Relaxed structures: Pnma BiCuS2(001) on Cmc21 Ag2GeS3(010)

3 cells of BiCuS2(001) on 1 of Ag2GeS3(010), with [100] along [001]; the film is strained by +4.1% and +0.3% in the plane and −1.7% along its normal. The learned potential PET-MAD placed the film on the substrate, for up to three pairs of terminations. DFT then relaxed up to 6 Å on each side of the interface, with the rest of the substrate held and the rest of the film rigid, and the same atoms of each slab alone.

The interface (28 Ag, 24 Bi, 24 Cu, 14 Ge and 90 S atoms), relaxed in r2SCAN+rVV10:
180
Lattice="6.4303 0 0 0 11.7096 0 0 0 64" pbc="T T F"
S 1.327 0.003 6.571
S 0.581 4.074 6.839
S 0.574 7.641 6.841
Ge 3.257 0.003 7.436
Ag 2.877 3.694 7.546
Ag 2.874 8.009 7.542
S 4.384 1.795 7.812
S 4.378 9.916 7.809
Ge 0.153 5.856 7.982
Ag 0.551 1.867 8.135
Ag 0.548 9.848 8.136
S 4.197 5.855 8.19
Ag 3.241 1.854 10.08
S 1.04 5.859 10.133
Ag 3.248 9.854 10.083
Ge 3.373 5.855 10.308
S 0.777 1.86 10.615
S 0.781 9.85 10.615
S 3.93 4.009 11.325
S 3.93 7.701 11.325
Ge 0.181 0 11.565
Ag 6.422 4.053 11.648
Ag 6.422 7.657 11.648
S 4.275 0 11.697
S 1.06 0 13.673
Ag 3.207 4.053 13.723
Ag 3.207 7.657 13.723
Ge 3.397 0 13.806
S 0.715 4.009 14.045
S 0.715 7.701 14.045
S 3.93 1.846 14.823
S 3.93 9.864 14.823
Ag 6.422 1.802 15.146
Ge 0.181 5.855 15.062
Ag 6.422 9.908 15.146
S 4.275 5.855 15.195
Ag 3.207 1.802 17.22
S 1.06 5.855 17.171
Ag 3.207 9.908 17.22
Ge 3.397 5.855 17.303
S 0.715 1.846 17.543
S 0.715 9.864 17.543
S 3.93 4.009 18.32
S 3.93 7.701 18.32
Ge 0.181 0 18.56
Ag 6.422 4.053 18.643
Ag 6.422 7.657 18.643
S 4.275 0 18.692
S 1.06 0 20.668
Ag 3.207 4.053 20.718
Ag 3.207 7.657 20.718
Ge 3.397 0 20.801
S 0.715 4.009 21.04
S 0.715 7.701 21.04
S 3.93 1.846 21.818
S 3.93 9.864 21.818
Ag 6.422 1.802 22.14
Ge 0.181 5.855 22.057
Ag 6.422 9.908 22.14
S 4.275 5.855 22.19
Ag 3.207 1.802 24.215
S 1.06 5.855 24.166
Ag 3.207 9.908 24.215
Ge 3.397 5.855 24.298
S 0.702 1.886 24.554
S 0.709 9.888 24.558
S 4.008 3.983 25.212
S 3.977 7.713 25.265
Ge 0.199 0.031 25.564
Ag 0.02 7.65 25.696
S 4.282 0.016 25.766
Ag 0.007 4.034 25.853
S 1.065 0.089 27.685
Ag 3.74 4.05 27.657
Ag 3.478 7.611 27.701
Ge 3.407 0.027 27.877
S 1.147 4.219 28.035
S 0.959 7.768 28
Ag 6.361 2.173 28.706
S 3.89 9.871 28.919
Ag 6.357 9.871 28.896
S 3.921 1.867 28.958
Ge 0.227 5.966 28.979
S 4.467 5.884 29.191
S 1.153 5.957 31.133
Cu 3.329 9.902 31.128
S 0.984 2.015 31.157
Cu 3.277 1.958 31.154
Cu 3.47 5.94 31.238
S 1.03 9.872 31.216
S 4.091 3.902 32.184
S 4.107 7.961 32.188
S 4.11 0.074 32.255
Bi 0.217 0.103 32.827
Bi 0.159 3.918 32.8
Bi 0.167 7.961 32.837
Bi 3.247 9.867 34.446
Bi 3.242 2.043 34.453
Bi 3.233 5.955 34.501
S 5.773 2.05 35.054
S 5.752 5.934 35.059
S 5.776 9.828 35.055
Cu 0.141 0.074 36.057
S 2.443 0.095 36.145
Cu 0.141 3.978 36.057
S 2.443 3.998 36.145
Cu 0.141 7.881 36.057
S 2.443 7.901 36.145
Cu 3.354 0.072 38.245
S 5.659 0.095 38.158
Cu 3.354 3.975 38.245
S 5.659 3.998 38.158
Cu 3.354 7.878 38.245
S 5.659 7.902 38.158
S 2.575 2.026 39.274
S 2.575 5.93 39.274
S 2.575 9.833 39.274
Bi 0.03 2.059 39.822
Bi 0.03 5.962 39.822
Bi 0.03 9.865 39.822
Bi 3.4 0.051 41.552
Bi 3.4 3.954 41.552
Bi 3.4 7.857 41.552
S 0.856 0.087 42.094
S 0.856 3.99 42.094
S 0.856 7.894 42.094
Cu 0.069 2.044 43.124
Cu 0.069 5.948 43.124
Cu 0.069 9.851 43.124
S 4.198 2.019 43.216
S 4.198 5.923 43.216
S 4.198 9.826 43.216
S 0.981 2.022 45.223
S 0.981 5.926 45.223
S 0.981 9.829 45.223
Cu 3.282 2.039 45.315
Cu 3.282 5.943 45.315
Cu 3.282 9.846 45.315
S 4.07 0.086 46.344
S 4.07 3.989 46.344
S 4.07 7.892 46.344
Bi 0.183 0.054 46.886
Bi 0.183 3.957 46.886
Bi 0.183 7.861 46.886
Bi 3.243 2.06 48.614
Bi 3.243 5.964 48.614
Bi 3.243 9.867 48.614
S 5.788 2.027 49.161
S 5.788 5.931 49.161
S 5.788 9.834 49.161
Cu 0.141 0.074 50.192
Cu 0.141 3.978 50.192
Cu 0.141 7.881 50.192
S 2.443 0.095 50.279
S 2.443 3.998 50.279
S 2.443 7.901 50.279
S 5.659 0.095 52.293
S 5.659 3.998 52.293
S 5.659 7.902 52.293
Cu 3.354 0.072 52.38
Cu 3.354 3.975 52.38
Cu 3.354 7.878 52.38
S 2.625 2.03 53.399
S 2.625 5.933 53.399
S 2.625 9.836 53.399
Bi 0.1 2.046 53.896
Bi 0.1 5.95 53.896
Bi 0.1 9.853 53.896
Bi 3.427 0.09 55.823
Bi 3.427 3.993 55.823
Bi 3.427 7.896 55.823
S 0.901 0.083 56.422
S 0.901 3.986 56.422
S 0.901 7.889 56.422
Cu 6.27 2.034 56.781
Cu 6.27 5.937 56.781
Cu 6.27 9.84 56.781
S 4.155 2.039 57.464
S 4.155 5.942 57.464
S 4.155 9.845 57.464

The strained slab of Pnma BiCuS2(001) alone (24 Bi, 24 Cu and 48 S atoms), relaxed in r2SCAN+rVV10:
96
Lattice="6.4303 0 0 0 11.7096 0 0 0 40.32" pbc="T T F"
S 0.934 2.041 6.928
S 0.935 5.944 6.929
S 0.934 9.847 6.928
Cu 3.064 2.037 7.568
Cu 3.064 5.941 7.568
Cu 3.064 9.844 7.567
S 4.103 0.087 7.947
S 4.103 3.99 7.947
S 4.103 7.894 7.947
Bi 0.201 0.09 8.565
Bi 0.201 3.993 8.565
Bi 0.201 7.896 8.565
Bi 3.279 2.049 10.47
Bi 3.28 5.953 10.47
Bi 3.28 9.856 10.47
S 5.806 2.036 10.956
S 5.807 5.939 10.956
S 5.806 9.842 10.956
Cu 0.126 0.077 11.999
Cu 0.126 3.98 11.999
Cu 0.126 7.884 11.999
S 2.429 0.097 12.086
S 2.429 4 12.086
S 2.429 7.904 12.086
S 5.645 0.098 14.099
S 5.645 4.001 14.099
S 5.645 7.904 14.099
Cu 3.34 0.075 14.186
Cu 3.34 3.978 14.186
Cu 3.34 7.881 14.186
S 2.56 2.029 15.216
S 2.56 5.932 15.216
S 2.56 9.835 15.216
Bi 0.016 2.061 15.764
Bi 0.016 5.965 15.764
Bi 0.016 9.868 15.764
Bi 3.386 0.053 17.493
Bi 3.386 3.957 17.493
Bi 3.386 7.86 17.493
S 0.841 0.09 18.035
S 0.841 3.993 18.035
S 0.841 7.896 18.035
Cu 0.054 2.047 19.066
Cu 0.054 5.95 19.066
Cu 0.054 9.854 19.066
S 4.184 2.022 19.157
S 4.184 5.925 19.157
S 4.184 9.829 19.157
S 0.967 2.025 21.164
S 0.967 5.928 21.164
S 0.967 9.831 21.164
Cu 3.268 2.042 21.256
Cu 3.268 5.945 21.256
Cu 3.268 9.848 21.256
S 4.056 0.088 22.285
S 4.056 3.992 22.285
S 4.056 7.895 22.285
Bi 0.168 0.057 22.828
Bi 0.168 3.96 22.828
Bi 0.168 7.863 22.828
Bi 3.228 2.063 24.556
Bi 3.228 5.966 24.556
Bi 3.228 9.869 24.556
S 5.774 2.03 25.102
S 5.774 5.933 25.102
S 5.774 9.836 25.102
Cu 0.126 0.077 26.134
Cu 0.126 3.98 26.134
Cu 0.126 7.884 26.134
S 2.429 0.097 26.221
S 2.429 4 26.221
S 2.429 7.904 26.221
S 5.645 0.098 28.234
S 5.645 4.001 28.234
S 5.645 7.904 28.234
Cu 3.34 0.075 28.321
Cu 3.34 3.978 28.321
Cu 3.34 7.881 28.321
S 2.611 2.033 29.34
S 2.611 5.936 29.34
S 2.611 9.839 29.34
Bi 0.086 2.049 29.838
Bi 0.086 5.952 29.838
Bi 0.086 9.855 29.838
Bi 3.413 0.092 31.765
Bi 3.413 3.995 31.765
Bi 3.413 7.899 31.765
S 0.887 0.085 32.363
S 0.887 3.988 32.363
S 0.887 7.892 32.363
Cu 6.256 2.036 32.722
Cu 6.256 5.939 32.722
Cu 6.256 9.842 32.722
S 4.141 2.041 33.406
S 4.141 5.945 33.406
S 4.141 9.848 33.406
